Relaxed crystal structures

Ca2MgCu2 (C2/c), relaxed in r2SCAN:
{"group": "C2/c", "cell": {"a": 10.321, "b": 5.811, "c": 7.913, "beta": 103.64}, "sites": [["Ca", "8f", 0.1478, 0.1407, 0.1463], ["Mg", "4e", 0, 0.6231, 0.25], ["Cu", "8f", 0.1473, 0.3494, 0.503]]}

Ca3Cu4 (Cmcm), relaxed in r2SCAN:
{"group": "Cmcm", "cell": {"a": 4.253, "b": 10.451, "c": 13.14}, "sites": [["Ca", "4c", 0, 0.0145, 0.25], ["Ca", "8f", 0, 0.2732, 0.6039], ["Cu", "4a", 0, 0, 0], ["Cu", "4c", 0, 0.3225, 0.25], ["Cu", "8f", 0, 0.44, 0.0836]]}

Ca3Cu4 (Immm), relaxed in r2SCAN:
{"group": "Immm", "cell": {"a": 4.045, "b": 18.214, "c": 4.143}, "sites": [["Ca", "2c", 0.5, 0.5, 0], ["Ca", "4g", 0, 0.1835, 0], ["Cu", "4g", 0, 0.366, 0], ["Cu", "4h", 0, 0.4347, 0.5]]}

Ca4Mg3 (R-3), relaxed in r2SCAN:
{"group": "R-3", "cell": {"a": 15.038, "c": 7.025}, "sites": [["Ca", "3a", 0, 0, 0], ["Ca", "3b", 0, 0, 0.5], ["Ca", "18f", 0.0509, 0.2491, 0.1717], ["Mg", "18f", 0.0484, 0.2322, 0.6771]]}

Ca4Mg3 (I4/mmm), relaxed in r2SCAN:
{"group": "I4/mmm", "cell": {"a": 3.951, "c": 29.611}, "sites": [["Mg", "2a", 0, 0, 0], ["Mg", "4e", 0, 0, 0.1353], ["Ca", "4e", 0, 0, 0.2974], ["Ca", "4e", 0, 0, 0.4321]]}

MgCu8 (I4/mmm), relaxed in r2SCAN:
{"group": "I4/mmm", "cell": {"a": 7.707, "c": 3.65}, "sites": [["Mg", "2a", 0, 0, 0], ["Cu", "8h", 0.3279, 0.3279, 0], ["Cu", "8i", 0.3381, 0, 0]]}

CaMg3Cu (Cmmm), relaxed in r2SCAN:
{"group": "Cmmm", "cell": {"a": 8.534, "b": 12.609, "c": 4.248}, "sites": [["Ca", "4i", 0, 0.2918, 0], ["Mg", "2a", 0, 0, 0], ["Mg", "2c", 0.5, 0, 0.5], ["Mg", "8q", 0.1959, 0.1233, 0.5], ["Cu", "4g", 0.3128, 0, 0]]}

CaMg3Cu (Pnma), relaxed in r2SCAN:
{"group": "Pnma", "cell": {"a": 9.259, "b": 4.168, "c": 12.04}, "sites": [["Ca", "4c", 0.318, 0.25, -0.0104], ["Mg", "4c", 0.1012, 0.25, 0.27], ["Mg", "4c", 0.1539, 0.25, 0.7208], ["Mg", "4c", 0.951, 0.25, 0.918], ["Cu", "4c", 0.867, 0.25, 0.1348]]}

CaMg2Cu2 (Cmmm), relaxed in r2SCAN:
{"group": "Cmmm", "cell": {"a": 7.959, "b": 12.572, "c": 4.007}, "sites": [["Ca", "4i", 0, 0.2953, 0], ["Cu", "2a", 0, 0, 0], ["Cu", "2c", 0.5, 0, 0.5], ["Mg", "8q", 0.1891, 0.114, 0.5], ["Cu", "4g", 0.3237, 0, 0]]}
